Relaxed structures: Pm-3m Na3OCl(110) on F-43m GaAs(110)

3 cells of Na3OCl(110) on 4 of GaAs(110), with [1-11] along [1-10]; the film is strained by +4.1% and +4.1% in the plane and −2.4% along its normal. The learned potential PET-MAD placed the film on the substrate, for up to three pairs of terminations. DFT then relaxed up to 6 Å on each side of the interface, with the rest of the substrate held and the rest of the film rigid, and the same atoms of each slab alone.

The interface (48 As, 18 Cl, 48 Ga, 54 Na and 18 O atoms), relaxed in r2SCAN+rVV10:
186
Lattice="7.9899 0 0 0 11.2994 0 0 0 56" pbc="T T F"
As 3.987 1.229 6.934
As 7.982 1.229 6.934
As 3.987 6.878 6.934
As 7.982 6.878 6.934
Ga 1.99 2.421 7.604
Ga 5.985 2.421 7.604
Ga 1.99 8.071 7.604
Ga 5.985 8.071 7.604
Ga 3.994 0.015 9.088
Ga 7.989 0.015 9.088
Ga 3.994 5.665 9.088
Ga 7.989 5.665 9.088
As 1.995 4.246 9.188
As 5.99 4.246 9.188
As 1.995 9.896 9.188
As 5.99 9.896 9.188
As 3.994 1.387 11.154
As 7.989 1.387 11.154
Ga 1.997 2.811 11.185
Ga 5.992 2.811 11.185
As 3.994 7.037 11.154
As 7.989 7.037 11.154
Ga 1.997 8.46 11.185
Ga 5.992 8.46 11.185
Ga 0 0 13.167
Ga 3.995 0 13.167
As 1.998 4.237 13.167
As 5.992 4.237 13.167
Ga 0 5.65 13.167
Ga 3.995 5.65 13.167
As 1.998 9.887 13.167
As 5.992 9.887 13.167
As 0 1.412 15.164
As 3.995 1.412 15.164
Ga 1.998 2.825 15.164
Ga 5.992 2.825 15.164
As 0 7.062 15.164
As 3.995 7.062 15.164
Ga 1.998 8.475 15.164
Ga 5.992 8.475 15.164
Ga 0 0 17.162
Ga 3.995 0 17.162
As 1.998 4.237 17.162
As 5.992 4.237 17.162
Ga 0 5.65 17.162
Ga 3.995 5.65 17.162
As 1.998 9.887 17.162
As 5.992 9.887 17.162
As 0 1.412 19.159
As 3.995 1.412 19.159
Ga 1.998 2.825 19.159
Ga 5.992 2.825 19.159
As 0 7.062 19.159
As 3.995 7.062 19.159
Ga 1.998 8.475 19.159
Ga 5.992 8.475 19.159
Ga 0 0 21.157
Ga 3.995 0 21.157
As 1.998 4.237 21.157
As 5.992 4.237 21.157
Ga 0 5.65 21.157
Ga 3.995 5.65 21.157
As 1.998 9.887 21.157
As 5.992 9.887 21.157
As 0 1.412 23.154
As 3.995 1.412 23.154
Ga 1.998 2.825 23.154
Ga 5.992 2.825 23.154
As 0 7.062 23.154
As 3.995 7.062 23.154
Ga 1.998 8.475 23.154
Ga 5.992 8.475 23.154
Ga 4 0.005 25.147
Ga 3.982 5.649 25.137
Ga 0.003 5.654 25.127
Ga 0.009 0.04 25.214
As 1.988 4.222 25.169
As 5.992 4.244 25.151
As 1.995 9.9 25.161
As 6.008 9.904 25.157
As 4.01 1.472 27.145
Ga 6.073 2.818 27.141
As 0 7.153 27.097
As 3.99 7.15 27.1
Ga 1.95 2.815 27.194
Ga 1.983 8.584 27.239
Ga 5.989 8.578 27.222
As -0.001 1.342 27.319
Ga 0.046 5.308 28.604
Ga 4.043 5.331 28.644
Ga 3.982 10.946 28.728
As 6.035 4.122 29.266
As 2.046 4.166 29.293
As 1.941 9.842 29.326
As 5.941 9.727 29.367
Ga 7.861 11.291 29.518
O 7.888 0.765 31.146
Na 1.753 1.991 31.216
Na 3.91 8.809 31.399
Na 6.487 5.691 31.734
Na 6.046 2.493 31.807
Na 0.921 9.457 32.108
Na 3.318 5.851 32.642
Cl 3.766 0.629 32.677
O 5.048 4.383 32.733
O 2.418 7.923 32.752
Cl 0.836 4.105 32.944
Cl 6.446 8.22 32.864
Na 3.723 3.149 34.039
Na 0.809 7.049 34.028
Na 6.051 10.741 34.043
Na 0.913 1.616 34.323
Na 3.459 8.871 34.407
Na 6.338 4.856 34.458
Cl 0.826 10.268 35.492
Na 3.647 0.538 35.749
Cl 6.381 2.218 35.688
Na 6.259 8.008 35.71
O 2.374 2.435 35.759
Na 1.198 4.418 35.785
O 7.664 6.161 35.774
O 4.929 9.936 35.762
Cl 3.661 6.202 35.948
Na 1.007 1.478 37.304
Na 3.671 3.361 37.304
Na 6.334 5.244 37.304
Na 1.007 7.127 37.304
Na 3.671 9.011 37.304
Na 6.334 10.894 37.304
Cl 3.671 0.536 38.834
O 7.666 0.536 38.834
Na 6.334 2.419 38.834
Cl 1.007 4.303 38.834
O 5.002 4.303 38.834
Na 3.671 6.186 38.834
O 2.339 8.069 38.834
Cl 6.334 8.069 38.834
Na 1.007 9.952 38.834
Na 1.007 1.478 40.362
Na 3.671 3.361 40.362
Na 6.334 5.244 40.362
Na 1.007 7.127 40.362
Na 3.671 9.011 40.362
Na 6.334 10.894 40.362
Na 3.671 0.536 41.892
O 2.339 2.419 41.892
Cl 6.334 2.419 41.892
Na 1.007 4.303 41.892
Cl 3.671 6.186 41.892
O 7.666 6.186 41.892
Na 6.334 8.069 41.892
Cl 1.007 9.952 41.892
O 5.002 9.952 41.892
Na 1.007 1.478 43.42
Na 3.671 3.361 43.42
Na 6.334 5.244 43.42
Na 1.007 7.127 43.42
Na 3.671 9.011 43.42
Na 6.334 10.894 43.42
Cl 3.663 0.533 44.892
Cl 1 4.299 44.892
Cl 6.327 8.066 44.892
O 7.642 0.516 44.989
Na 6.349 2.425 44.968
O 4.979 4.282 44.989
Na 3.686 6.192 44.968
O 2.315 8.049 44.989
Na 1.022 9.959 44.968
Na 3.394 3.172 46.162
Na 0.731 6.938 46.162
Na 6.058 10.705 46.162
Na 0.793 1.314 46.779
Na 6.119 5.081 46.779
Na 3.456 8.847 46.779
Na 3.478 0.39 48.025
O 2.373 2.436 47.962
Cl 6.295 2.381 48.038
Na 0.815 4.156 48.025
Cl 3.632 6.147 48.038
O 7.7 6.203 47.962
Na 6.141 7.922 48.025
Cl 0.968 9.914 48.038
O 5.037 9.969 47.962
Na 3.918 3.523 48.991
Na 1.255 7.29 48.991
Na 6.581 11.056 48.991

The strained slab of Pm-3m Na3OCl(110) alone (18 Cl, 54 Na and 18 O atoms), relaxed in r2SCAN+rVV10:
90
Lattice="7.9899 0 0 0 11.2994 0 0 0 30.72" pbc="T T F"
Na 1.313 1.849 6.748
Na 6.63 5.606 6.732
Na 3.988 9.371 6.75
Cl 3.704 0.71 7.68
Na 6.18 2.461 7.689
Cl 1.029 4.477 7.693
Na 3.518 6.231 7.705
Cl 6.376 8.242 7.675
Na 0.863 10.001 7.687
O 7.758 0.749 7.764
O 5.092 4.516 7.766
O 2.433 8.284 7.766
Na 3.518 3.399 8.94
Na 0.842 7.168 8.931
Na 6.179 10.933 8.934
Na 0.798 1.479 9.565
Na 6.14 5.229 9.564
Na 3.457 9.011 9.569
Na 3.731 0.726 10.739
O 2.382 2.598 10.731
Na 1.078 4.504 10.743
O 7.711 6.366 10.732
Na 6.394 8.259 10.745
O 5.045 10.13 10.728
Cl 6.41 2.628 10.841
Cl 3.754 6.396 10.848
Cl 1.093 10.168 10.85
Na 1.073 1.674 12.301
Na 3.737 3.558 12.301
Na 6.4 5.441 12.301
Na 1.073 7.324 12.301
Na 3.737 9.207 12.301
Na 6.4 11.091 12.301
Cl 3.737 0.733 13.83
O 7.732 0.733 13.83
Na 6.4 2.616 13.83
Cl 1.073 4.499 13.83
O 5.068 4.499 13.83
Na 3.737 6.382 13.83
O 2.405 8.266 13.83
Cl 6.4 8.266 13.83
Na 1.073 10.149 13.83
Na 1.073 1.674 15.359
Na 3.737 3.558 15.359
Na 6.4 5.441 15.359
Na 1.073 7.324 15.359
Na 3.737 9.207 15.359
Na 6.4 11.091 15.359
Na 3.737 0.733 16.888
O 2.405 2.616 16.888
Cl 6.4 2.616 16.888
Na 1.073 4.499 16.888
Cl 3.737 6.382 16.888
O 7.732 6.382 16.888
Na 6.4 8.266 16.888
Cl 1.073 10.149 16.888
O 5.068 10.149 16.888
Na 1.073 1.674 18.417
Na 3.737 3.558 18.417
Na 6.4 5.441 18.417
Na 1.073 7.324 18.417
Na 3.737 9.207 18.417
Na 6.4 11.091 18.417
Cl 3.729 0.729 19.889
Cl 1.066 4.496 19.889
Cl 6.393 8.262 19.889
O 7.708 0.712 19.985
Na 6.415 2.622 19.965
O 5.045 4.479 19.985
Na 3.752 6.389 19.965
O 2.381 8.245 19.985
Na 1.088 10.155 19.965
Na 3.46 3.368 21.159
Na 0.797 7.135 21.159
Na 6.124 10.901 21.159
Na 0.859 1.511 21.776
Na 6.185 5.277 21.776
Na 3.522 9.044 21.776
Na 3.544 0.586 23.022
O 2.439 2.633 22.959
Cl 6.361 2.577 23.035
Na 0.881 4.353 23.022
Cl 3.698 6.344 23.035
O 7.766 6.4 22.959
Na 6.207 8.119 23.022
Cl 1.034 10.11 23.035
O 5.103 10.166 22.959
Na 3.984 3.72 23.988
Na 1.321 7.486 23.988
Na 6.647 11.253 23.988
